Relaxed structures: R-3c GaF3(10-11) on Fm-3m BaSe(100)

4 cells of GaF3(10-11) on 4 of BaSe(100), with [1-210] along [011]; the film is strained by +1.4% and −3.2% in the plane and +0.2% along its normal. The learned potential PET-MAD placed the film on the substrate, for up to three pairs of terminations. DFT then relaxed up to 6 Å on each side of the interface, with the rest of the substrate held and the rest of the film rigid, and the same atoms of each slab alone.

The interface (24 Ba, 120 F, 40 Ga and 24 Se atoms), relaxed in r2SCAN+rVV10:
208
Lattice="-9.3468 0 0 -4.6734 -9.3468 0 0 0 53.76" pbc="T T F"
Se -9.345 -9.342 6.956
Se -4.672 -9.342 6.956
Ba -11.681 -7.006 6.978
Ba -7.008 -7.006 6.978
Se -9.345 -4.668 6.956
Se -4.672 -4.668 6.956
Ba -7.008 -2.333 6.978
Ba -2.334 -2.333 6.978
Ba -9.344 -9.342 10.208
Ba -4.67 -9.342 10.208
Se -11.682 -7.004 10.214
Se -7.009 -7.004 10.214
Ba -9.344 -4.668 10.208
Ba -4.67 -4.668 10.208
Se -7.008 -2.33 10.214
Se -2.335 -2.33 10.214
Ba -11.684 -7.01 13.529
Ba -7.01 -7.01 13.529
Se -9.347 -4.673 13.529
Se -4.673 -4.673 13.529
Ba -7.01 -2.337 13.529
Ba -2.337 -2.337 13.529
Se -4.673 0 13.529
Se 0 0 13.529
Se -11.684 -7.01 16.833
Se -7.01 -7.01 16.833
Ba -9.347 -4.673 16.833
Ba -4.673 -4.673 16.833
Se -7.01 -2.337 16.833
Se -2.337 -2.337 16.833
Ba -4.673 0 16.833
Ba 0 0 16.833
Ba -11.76 -6.968 20.135
Ba -7.019 -6.968 20.116
Ba -7.026 -2.314 20.099
Ba -2.42 -2.3 20.088
Se -9.394 -9.274 20.187
Se -4.716 -9.327 20.195
Se -9.351 -4.642 20.159
Se -4.754 -4.649 20.166
Se -2.512 -2.146 23.172
Se -11.733 -6.999 23.287
Ba -9.695 -4.531 23.429
Se -6.922 -2.49 23.428
Ba -9.477 -9.264 23.589
Ba -4.76 -9.336 23.639
Se -7.028 -6.785 23.692
Ba -4.309 -4.562 24.041
F -9.399 -2.119 25.236
Ga -7.704 -2.657 25.627
F -10.751 -4.496 25.813
F -13.082 -8.877 25.948
F -3.668 -0.242 25.864
Ga -6.967 -6.484 25.978
F -6.489 -4.261 25.996
F -5.086 -6.123 26.376
F -8.749 -6.078 26.455
F -4.013 -3.699 26.656
F -6.788 -1.498 26.68
F -6.667 -8.078 26.92
F -8.508 -3.577 27.102
F -10.621 -8.419 27.171
Ga -9.987 -4.701 27.43
Ga -12.204 -9.218 27.504
Ga -8.026 -9.238 27.576
Ga -5.26 -4.577 27.565
F -11.459 -5.746 27.981
F -6.813 -5.723 28.043
F -9.07 -1.013 27.978
F -4.53 -1.212 28.065
F -10.679 -3.194 28.393
F -13.019 -7.808 28.494
F -8.514 -7.823 28.646
F -6.061 -3.238 28.58
F -2.163 -0.675 28.776
F -9.176 -5.32 29.045
F -4.469 -5.327 29.061
F -6.873 -0.65 29.174
Ga -10.026 -1.726 29.403
Ga -12.334 -6.398 29.516
Ga -7.74 -6.375 29.609
Ga -5.438 -1.729 29.604
F -10.848 -7.434 29.985
F -6.247 -7.439 29.981
F -8.543 -2.76 29.981
F -3.932 -2.792 30.001
F -11.72 -4.937 30.549
F -0.129 -0.253 30.493
F -7.036 -4.918 30.551
F -4.694 -0.251 30.558
F -1.587 -2.405 30.948
F -3.888 -7.093 31.046
F -8.555 -7.055 31.146
F -6.213 -2.418 31.151
Ga -10.059 -8.131 31.527
Ga -5.386 -8.131 31.527
Ga -7.723 -3.457 31.527
Ga -3.049 -3.457 31.527
F -11.579 -9.146 31.957
F -6.906 -9.146 31.957
F -9.242 -4.473 31.957
F -4.569 -4.473 31.957
F -10.707 -6.647 32.531
F -6.033 -6.647 32.531
F -8.37 -1.974 32.531
F -3.696 -1.974 32.531
F -9.242 -8.804 33.089
F -4.568 -8.804 33.089
F -6.905 -4.131 33.089
F -2.231 -4.131 33.089
Ga -10.059 -5.15 33.523
Ga -5.385 -5.15 33.523
Ga -7.722 -0.476 33.523
Ga -3.048 -0.476 33.523
F -8.537 -6.161 33.965
F -3.864 -6.161 33.965
F -6.201 -1.487 33.965
F -1.527 -1.487 33.965
F -11.741 -8.339 34.529
F -7.067 -8.339 34.529
F -9.404 -3.666 34.529
F -4.73 -3.666 34.529
F -10.884 -5.826 35.083
F -6.21 -5.826 35.083
F -8.547 -1.153 35.083
F -3.874 -1.153 35.083
Ga -12.396 -6.849 35.521
Ga -7.723 -6.849 35.521
Ga -10.059 -2.176 35.521
Ga -5.386 -2.176 35.521
F -9.242 -7.865 35.951
F -4.569 -7.865 35.951
F -6.906 -3.192 35.951
F -2.232 -3.192 35.951
F -8.37 -5.366 36.525
F -3.696 -5.366 36.525
F -6.033 -0.693 36.525
F -1.36 -0.693 36.525
F -11.578 -7.523 37.083
F -6.905 -7.523 37.083
F -9.242 -2.849 37.083
F -4.568 -2.849 37.083
Ga -10.059 -8.542 37.517
Ga -5.385 -8.542 37.517
Ga -7.722 -3.868 37.517
Ga -3.049 -3.868 37.517
F -10.874 -4.879 37.959
F -6.201 -4.879 37.959
F -8.537 -0.206 37.959
F -3.864 -0.206 37.959
F -9.404 -7.058 38.522
F -4.73 -7.058 38.522
F -7.067 -2.384 38.522
F -2.394 -2.384 38.522
F -10.884 -9.218 39.077
F -6.21 -9.218 39.077
F -8.547 -4.545 39.077
F -3.874 -4.545 39.077
Ga -10.059 -5.568 39.515
Ga -5.386 -5.568 39.515
Ga -7.723 -0.894 39.515
Ga -3.049 -0.894 39.515
F -11.579 -6.584 39.945
F -6.906 -6.584 39.945
F -9.242 -1.91 39.945
F -4.569 -1.91 39.945
F -13.058 -8.768 40.526
F -8.366 -8.778 40.526
F -10.702 -4.104 40.526
F -6.048 -4.095 40.526
F -9.204 -6.228 41.063
F -4.563 -6.243 41.071
F -6.9 -1.569 41.071
F -2.194 -1.554 41.063
Ga -12.386 -7.261 41.497
Ga -7.753 -7.318 41.513
Ga -10.089 -2.644 41.513
Ga -5.376 -2.588 41.497
F -10.858 -8.266 41.907
F -3.847 -3.593 41.907
F -6.191 -8.282 42.006
F -8.528 -3.608 42.006
F -11.725 -5.807 42.509
F -4.715 -1.134 42.509
F -7.004 -5.891 42.556
F -9.341 -1.218 42.556
F -13.204 -7.932 43.047
F -6.194 -3.259 43.047
F -8.605 -8.02 43.055
F -10.942 -3.347 43.055
Ga -5.265 -9.049 43.439
Ga -7.602 -4.376 43.439
Ga -10.195 -9.066 43.506
Ga -3.185 -4.393 43.506
F -9.216 -5.483 43.678
F -2.206 -0.81 43.678
F -4.616 -5.307 43.968
F -6.953 -0.634 43.968
F -10.737 -7.555 44.595
F -3.727 -2.882 44.595
F -5.42 -8.756 45.146
F -11.49 -4.891 45.1
F -7.757 -4.083 45.146
F -4.479 -0.217 45.1
Ga -10.05 -5.978 45.2
Ga -3.039 -1.304 45.2
F -9.342 -6.192 46.744
F -2.332 -1.518 46.744

The strained slab of R-3c GaF3(10-11) alone (120 F and 40 Ga atoms), relaxed in r2SCAN+rVV10:
160
Lattice="-9.3468 0 0 -4.6734 -9.3468 0 0 0 35.84" pbc="T T F"
F -6.23 -7.402 6.773
F -8.589 -2.718 6.796
Ga -5.462 -7.593 8.284
Ga -7.804 -2.922 8.295
F -13.368 -8.681 8.421
F -10.102 -4.94 8.376
F -6.37 -4.017 8.417
F -3.124 -0.255 8.367
F -4.783 -6.027 8.918
F -7.114 -1.362 8.928
F -10.903 -8.276 9.591
F -3.905 -3.607 9.578
F -6.332 -8.107 9.778
F -8.664 -3.436 9.796
Ga -12.34 -9.199 10.014
Ga -5.342 -4.526 10.011
Ga -7.941 -9.217 10.05
Ga -10.271 -4.547 10.055
F -6.931 -5.581 10.435
F -9.26 -0.902 10.433
F -11.686 -5.66 10.48
F -4.674 -0.992 10.482
F -8.548 -7.706 10.911
F -1.534 -3.033 10.908
F -13.172 -7.783 10.995
F -6.167 -3.112 10.997
F -9.336 -5.303 11.476
F -2.326 -0.63 11.465
F -4.69 -5.333 11.609
F -7.021 -0.656 11.615
Ga -12.512 -6.334 12.02
Ga -7.799 -6.291 11.959
Ga -5.502 -1.664 12.02
Ga -10.134 -1.611 11.953
F -6.345 -7.376 12.438
F -8.685 -2.701 12.443
F -11.02 -7.375 12.459
F -4.005 -2.701 12.455
F -7.185 -4.844 12.994
F -2.485 -4.848 13
F -4.828 -0.175 12.998
F -0.174 -0.167 12.991
F -8.671 -6.999 13.497
F -1.663 -2.327 13.489
F -3.989 -7.02 13.572
F -6.327 -2.349 13.571
Ga -10.167 -8.053 13.992
Ga -5.494 -8.053 13.992
Ga -7.83 -3.379 13.992
Ga -3.157 -3.379 13.992
F -11.687 -9.068 14.422
F -7.013 -9.068 14.422
F -9.35 -4.395 14.422
F -4.676 -4.395 14.422
F -10.814 -6.569 14.996
F -6.141 -6.569 14.996
F -8.477 -1.896 14.996
F -3.804 -1.896 14.996
F -9.349 -8.726 15.554
F -4.676 -8.726 15.554
F -7.012 -4.053 15.554
F -2.339 -4.053 15.554
Ga -10.166 -5.072 15.988
Ga -5.493 -5.072 15.988
Ga -7.829 -0.398 15.988
Ga -3.156 -0.398 15.988
F -8.645 -6.082 16.43
F -3.972 -6.082 16.43
F -6.308 -1.409 16.43
F -1.635 -1.409 16.43
F -11.848 -8.261 16.993
F -7.175 -8.261 16.993
F -9.511 -3.587 16.993
F -4.838 -3.587 16.993
F -10.991 -5.748 17.548
F -6.318 -5.748 17.548
F -8.655 -1.075 17.548
F -3.981 -1.075 17.548
Ga -12.504 -6.771 17.986
Ga -7.83 -6.771 17.986
Ga -10.167 -2.098 17.986
Ga -5.494 -2.098 17.986
F -9.35 -7.787 18.416
F -4.676 -7.787 18.416
F -7.013 -3.114 18.416
F -2.34 -3.114 18.416
F -8.477 -5.288 18.99
F -3.804 -5.288 18.99
F -6.141 -0.614 18.99
F -1.467 -0.614 18.99
F -11.686 -7.445 19.548
F -7.012 -7.445 19.548
F -9.349 -2.771 19.548
F -4.676 -2.771 19.548
Ga -10.166 -8.464 19.982
Ga -5.493 -8.464 19.982
Ga -7.83 -3.79 19.982
Ga -3.156 -3.79 19.982
F -10.982 -4.801 20.424
F -6.308 -4.801 20.424
F -8.645 -0.128 20.424
F -3.972 -0.128 20.424
F -9.511 -6.979 20.987
F -4.838 -6.979 20.987
F -7.175 -2.306 20.987
F -2.501 -2.306 20.987
F -10.991 -9.14 21.541
F -6.318 -9.14 21.541
F -8.655 -4.466 21.541
F -3.981 -4.466 21.541
Ga -10.167 -5.49 21.98
Ga -5.494 -5.49 21.98
Ga -7.83 -0.816 21.98
Ga -3.157 -0.816 21.98
F -11.687 -6.505 22.41
F -7.013 -6.505 22.41
F -9.35 -1.832 22.41
F -4.676 -1.832 22.41
F -13.166 -8.69 22.991
F -8.473 -8.7 22.991
F -10.81 -4.026 22.991
F -6.156 -4.017 22.991
F -4.671 -6.164 23.536
F -9.311 -6.149 23.528
F -7.008 -1.491 23.536
F -2.301 -1.476 23.528
Ga -12.494 -7.183 23.962
Ga -7.86 -7.24 23.978
Ga -10.197 -2.566 23.978
Ga -5.483 -2.51 23.962
F -10.965 -8.188 24.371
F -3.955 -3.515 24.371
F -6.298 -8.204 24.471
F -8.635 -3.53 24.471
F -7.112 -5.813 25.021
F -11.833 -5.729 24.974
F -9.448 -1.139 25.021
F -4.822 -1.056 24.974
F -8.713 -7.942 25.52
F -3.964 -7.854 25.512
F -1.703 -3.268 25.52
F -6.301 -3.18 25.512
Ga -5.373 -8.971 25.904
Ga -7.709 -4.298 25.904
Ga -10.303 -8.988 25.971
Ga -3.293 -4.315 25.971
F -9.324 -5.405 26.143
F -2.314 -0.732 26.143
F -4.724 -5.229 26.433
F -7.061 -0.555 26.433
F -10.845 -7.477 27.06
F -3.835 -2.803 27.06
F -5.528 -8.678 27.611
F -11.597 -4.812 27.565
F -7.865 -4.005 27.611
F -4.587 -0.139 27.565
Ga -10.157 -5.9 27.665
Ga -3.147 -1.226 27.665
F -9.45 -6.114 29.209
F -2.44 -1.44 29.209

The interface (24 Ba, 120 F, 40 Ga and 24 Se atoms), relaxed in r2SCAN+rVV10:
208
Lattice="-9.3468 0 0 -4.6734 -9.3468 0 0 0 53.76" pbc="T T F"
Se -9.345 -9.342 6.936
Se -4.672 -9.342 6.936
Se -9.345 -4.668 6.936
Se -4.672 -4.668 6.936
Ba -11.681 -7.006 6.958
Ba -7.008 -7.006 6.958
Ba -7.008 -2.333 6.958
Ba -2.334 -2.333 6.958
Ba -9.344 -9.342 10.188
Ba -4.67 -9.342 10.188
Se -11.682 -7.004 10.193
Se -7.009 -7.004 10.193
Ba -9.344 -4.668 10.188
Ba -4.67 -4.668 10.188
Se -7.008 -2.33 10.193
Se -2.335 -2.33 10.193
Ba -11.684 -7.01 13.508
Ba -7.01 -7.01 13.508
Se -9.347 -4.673 13.508
Se -4.673 -4.673 13.508
Ba -7.01 -2.337 13.508
Ba -2.337 -2.337 13.508
Se -4.673 0 13.508
Se 0 0 13.508
Se -11.684 -7.01 16.813
Se -7.01 -7.01 16.813
Ba -9.347 -4.673 16.813
Ba -4.673 -4.673 16.813
Se -7.01 -2.337 16.813
Se -2.337 -2.337 16.813
Ba -4.673 0 16.813
Ba 0 0 16.813
Ba -11.793 -7.012 20.013
Se -4.775 -9.337 20.096
Ba -7.002 -6.991 20.111
Se -9.404 -4.671 20.096
Ba -7.085 -2.283 20.141
Ba -2.357 -2.286 20.068
Se -9.348 -9.309 20.183
Se -4.716 -4.587 20.152
Se -11.999 -6.95 23.047
Ba -9.515 -4.713 23.318
Se -7.139 -2.33 23.321
Ba -9.753 -9.218 23.461
Se -6.968 -6.872 23.51
Ba -4.642 -4.515 23.565
Se -2.32 -1.909 23.559
Ba -13.821 -9.189 24.124
F -9.714 -6.817 24.987
F -11.474 -4.519 25.21
Ga -8.038 -7.003 25.621
Ga -1.701 -2.758 25.629
F -10.829 -9.238 25.933
F -7.204 -8.631 25.999
F -4.5 -3.696 26.016
F -9.281 -3.444 25.957
F -7.65 -5.468 26.537
F -0.884 -1.13 26.453
F -4.725 -8.045 26.627
F -9.123 -7.676 27.247
F -6.855 -3.03 27.249
F -2.406 -2.987 27.33
Ga -6.043 -8.917 27.505
Ga -10.679 -8.639 27.604
Ga -8.319 -3.962 27.558
Ga -3.999 -3.918 27.706
F -5.229 -5.259 27.989
F -9.881 -5.018 27.989
F -2.914 -0.521 28.097
F -7.535 -0.346 28.055
F -6.668 -7.351 28.44
F -11.455 -7.142 28.367
F -9.114 -2.562 28.572
F -4.602 -2.498 28.671
F -2.975 -4.791 29.015
F -7.625 -4.851 29.128
F -5.25 -0.058 29.122
F -0.566 -0.115 29.096
Ga -6.131 -5.872 29.531
Ga -10.749 -5.754 29.487
Ga -8.398 -1.125 29.546
Ga -3.764 -1.1 29.643
F -9.302 -6.861 29.991
F -4.619 -6.875 30.003
F -6.921 -2.162 30.021
F -2.302 -2.208 30.021
F -10.137 -4.328 30.547
F -5.469 -4.345 30.527
F -12.441 -9.005 30.575
F -7.747 -8.989 30.584
F -11.634 -6.488 31.005
F -6.938 -6.521 31.099
F -9.28 -1.814 31.096
F -4.594 -1.794 31.175
Ga -13.113 -7.536 31.553
Ga -8.439 -7.536 31.553
Ga -10.776 -2.862 31.553
Ga -6.103 -2.862 31.553
F -9.959 -8.552 31.983
F -5.285 -8.552 31.983
F -7.622 -3.878 31.983
F -2.949 -3.878 31.983
F -9.086 -6.052 32.557
F -4.413 -6.052 32.557
F -6.75 -1.379 32.557
F -2.076 -1.379 32.557
F -12.295 -8.209 33.115
F -7.621 -8.209 33.115
F -9.958 -3.536 33.115
F -5.285 -3.536 33.115
Ga -10.775 -9.228 33.549
Ga -6.102 -9.228 33.549
Ga -8.438 -4.555 33.549
Ga -3.765 -4.555 33.549
F -11.591 -5.566 33.991
F -6.917 -5.566 33.991
F -9.254 -0.892 33.991
F -4.581 -0.892 33.991
F -10.12 -7.744 34.554
F -5.447 -7.744 34.554
F -7.784 -3.071 34.554
F -3.11 -3.071 34.554
F -9.264 -5.231 35.109
F -4.59 -5.231 35.109
F -6.927 -0.558 35.109
F -2.253 -0.558 35.109
Ga -10.776 -6.254 35.547
Ga -6.103 -6.254 35.547
Ga -8.439 -1.581 35.547
Ga -3.766 -1.581 35.547
F -12.296 -7.27 35.977
F -7.622 -7.27 35.977
F -9.959 -2.597 35.977
F -5.285 -2.597 35.977
F -11.423 -4.771 36.551
F -6.75 -4.771 36.551
F -9.086 -0.098 36.551
F -4.413 -0.098 36.551
F -9.958 -6.928 37.109
F -5.285 -6.928 37.109
F -7.621 -2.254 37.109
F -2.948 -2.254 37.109
Ga -13.112 -7.947 37.543
Ga -8.438 -7.947 37.543
Ga -10.775 -3.273 37.543
Ga -6.102 -3.273 37.543
F -11.591 -8.958 37.985
F -6.917 -8.958 37.985
F -9.254 -4.284 37.985
F -4.581 -4.284 37.985
F -12.457 -6.463 38.548
F -7.784 -6.463 38.548
F -10.12 -1.789 38.548
F -5.447 -1.789 38.548
F -9.264 -8.623 39.102
F -4.59 -8.623 39.102
F -6.927 -3.95 39.102
F -2.253 -3.95 39.102
Ga -8.439 -4.973 39.541
Ga -3.766 -4.973 39.541
Ga -6.103 -0.299 39.541
Ga -1.429 -0.299 39.541
F -9.959 -5.989 39.971
F -5.285 -5.989 39.971
F -7.622 -1.315 39.971
F -2.949 -1.315 39.971
F -11.411 -8.161 40.526
F -6.77 -8.171 40.54
F -9.107 -3.498 40.54
F -4.401 -3.488 40.526
F -7.605 -5.648 41.087
F -2.902 -5.63 41.094
F -5.239 -0.956 41.094
F -0.595 -0.974 41.087
Ga -10.79 -6.716 41.548
Ga -6.098 -6.675 41.515
Ga -8.434 -2.002 41.515
Ga -3.78 -2.042 41.548
F -4.572 -7.677 41.917
F -6.909 -3.004 41.917
F -9.257 -7.699 42.073
F -2.247 -3.026 42.073
F -5.425 -5.212 42.532
F -7.761 -0.539 42.532
F -10.061 -5.296 42.596
F -3.05 -0.622 42.596
F -11.678 -7.413 43.082
F -6.914 -7.335 43.067
F -9.251 -2.662 43.067
F -4.668 -2.74 43.082
Ga -13.27 -8.466 43.516
Ga -8.306 -8.464 43.49
Ga -10.642 -3.791 43.49
Ga -6.26 -3.792 43.516
F -2.933 -4.872 43.762
F -5.27 -0.198 43.762
F -7.698 -4.702 43.962
F -0.688 -0.028 43.962
F -4.46 -6.959 44.627
F -6.797 -2.285 44.627
F -12.256 -8.953 45.114
F -5.246 -4.279 45.114
F -8.377 -8.2 45.201
F -10.714 -3.527 45.201
Ga -3.822 -5.38 45.253
Ga -6.159 -0.707 45.253
F -3.202 -5.509 46.842
F -5.538 -0.835 46.842

The strained slab of R-3c GaF3(10-11) alone (120 F and 40 Ga atoms), relaxed in r2SCAN+rVV10:
160
Lattice="-9.3468 0 0 -4.6734 -9.3468 0 0 0 35.84" pbc="T T F"
F -2.246 -2.142 6.741
F -9.267 -6.81 6.756
F -10.8 -9.028 8.335
Ga -8.488 -7.016 8.259
F -3.811 -4.346 8.332
Ga -1.481 -2.339 8.251
F -7.051 -8.106 8.376
F -9.395 -3.43 8.382
F -7.811 -5.447 8.881
F -0.813 -0.774 8.88
F -4.6 -7.682 9.547
F -6.921 -3.024 9.56
F -2.345 -2.856 9.748
F -9.351 -7.529 9.757
Ga -10.964 -8.633 10.012
Ga -6.029 -8.612 9.97
Ga -3.959 -3.961 10.014
Ga -8.364 -3.941 9.973
F -5.364 -5.081 10.446
F -9.949 -4.994 10.396
F -7.701 -0.404 10.439
F -2.94 -0.325 10.396
F -11.58 -7.119 10.867
F -9.201 -2.526 10.943
F -4.577 -2.451 10.874
F -6.857 -7.195 10.95
F -3.012 -4.717 11.427
F -5.35 -0.044 11.434
F -7.718 -4.749 11.572
F -0.702 -0.068 11.57
Ga -10.823 -5.702 11.915
Ga -3.813 -1.035 11.915
Ga -6.19 -5.753 11.984
Ga -8.53 -1.084 11.978
F -9.371 -6.786 12.402
F -4.691 -6.792 12.412
F -7.027 -2.116 12.413
F -2.364 -2.119 12.399
F -7.878 -8.932 12.947
F -10.211 -4.255 12.949
F -12.543 -8.944 12.969
F -5.519 -4.267 12.969
F -11.707 -6.406 13.448
F -4.694 -1.742 13.441
F -7.016 -6.441 13.529
F -9.358 -1.762 13.527
Ga -8.523 -7.466 13.952
Ga -3.85 -7.466 13.952
Ga -6.186 -2.793 13.952
Ga -1.513 -2.793 13.952
F -10.043 -8.482 14.382
F -5.369 -8.482 14.382
F -7.706 -3.808 14.382
F -3.033 -3.808 14.382
F -9.17 -5.983 14.956
F -4.497 -5.983 14.956
F -6.834 -1.309 14.956
F -2.16 -1.309 14.956
F -12.379 -8.139 15.514
F -7.705 -8.139 15.514
F -10.042 -3.466 15.514
F -5.369 -3.466 15.514
Ga -10.859 -9.159 15.948
Ga -6.186 -9.159 15.948
Ga -8.522 -4.485 15.948
Ga -3.849 -4.485 15.948
F -11.675 -5.496 16.39
F -7.001 -5.496 16.39
F -9.338 -0.822 16.39
F -4.665 -0.822 16.39
F -10.204 -7.674 16.953
F -5.531 -7.674 16.953
F -7.868 -3.001 16.953
F -3.194 -3.001 16.953
F -9.347 -5.161 17.508
F -4.674 -5.161 17.508
F -7.011 -0.488 17.508
F -2.337 -0.488 17.508
Ga -10.86 -6.185 17.946
Ga -6.186 -6.185 17.946
Ga -8.523 -1.511 17.946
Ga -3.85 -1.511 17.946
F -12.38 -7.2 18.376
F -7.706 -7.2 18.376
F -10.043 -2.527 18.376
F -5.369 -2.527 18.376
F -11.507 -4.701 18.95
F -6.834 -4.701 18.95
F -9.17 -0.028 18.95
F -4.497 -0.028 18.95
F -10.042 -6.858 19.508
F -5.369 -6.858 19.508
F -7.705 -2.184 19.508
F -3.032 -2.184 19.508
Ga -13.196 -7.877 19.942
Ga -8.522 -7.877 19.942
Ga -10.859 -3.204 19.942
Ga -6.186 -3.204 19.942
F -11.675 -8.888 20.384
F -7.001 -8.888 20.384
F -9.338 -4.214 20.384
F -4.665 -4.214 20.384
F -12.541 -6.393 20.947
F -7.868 -6.393 20.947
F -10.204 -1.719 20.947
F -5.531 -1.719 20.947
F -9.347 -8.553 21.501
F -4.674 -8.553 21.501
F -7.011 -3.88 21.501
F -2.337 -3.88 21.501
Ga -8.523 -4.903 21.94
Ga -3.85 -4.903 21.94
Ga -6.186 -0.23 21.94
Ga -1.513 -0.23 21.94
F -10.043 -5.919 22.37
F -5.369 -5.919 22.37
F -7.706 -1.245 22.37
F -3.033 -1.245 22.37
F -11.495 -8.091 22.925
F -6.854 -8.102 22.939
F -9.191 -3.428 22.939
F -4.485 -3.418 22.925
F -7.689 -5.578 23.486
F -2.986 -5.56 23.493
F -5.323 -0.886 23.493
F -0.679 -0.905 23.486
Ga -10.873 -6.646 23.947
Ga -6.181 -6.605 23.914
Ga -3.863 -1.973 23.947
Ga -8.518 -1.932 23.914
F -4.656 -7.607 24.316
F -6.992 -2.934 24.316
F -9.341 -7.629 24.472
F -2.331 -2.956 24.472
F -5.508 -5.143 24.931
F -7.845 -0.469 24.931
F -10.145 -5.226 24.994
F -3.134 -0.552 24.994
F -11.762 -7.343 25.481
F -6.998 -7.266 25.466
F -4.752 -2.67 25.481
F -9.335 -2.592 25.466
Ga -13.354 -8.396 25.915
Ga -8.389 -8.394 25.889
Ga -10.726 -3.721 25.889
Ga -6.344 -3.722 25.915
F -3.017 -4.802 26.161
F -5.354 -0.128 26.161
F -5.445 -9.305 26.361
F -7.782 -4.632 26.361
F -4.544 -6.889 27.026
F -6.881 -2.216 27.026
F -12.34 -8.883 27.513
F -5.33 -4.209 27.513
F -8.461 -8.131 27.6
F -10.798 -3.457 27.6
Ga -3.906 -5.311 27.652
Ga -6.243 -0.637 27.652
F -3.286 -5.439 29.241
F -5.622 -0.766 29.241
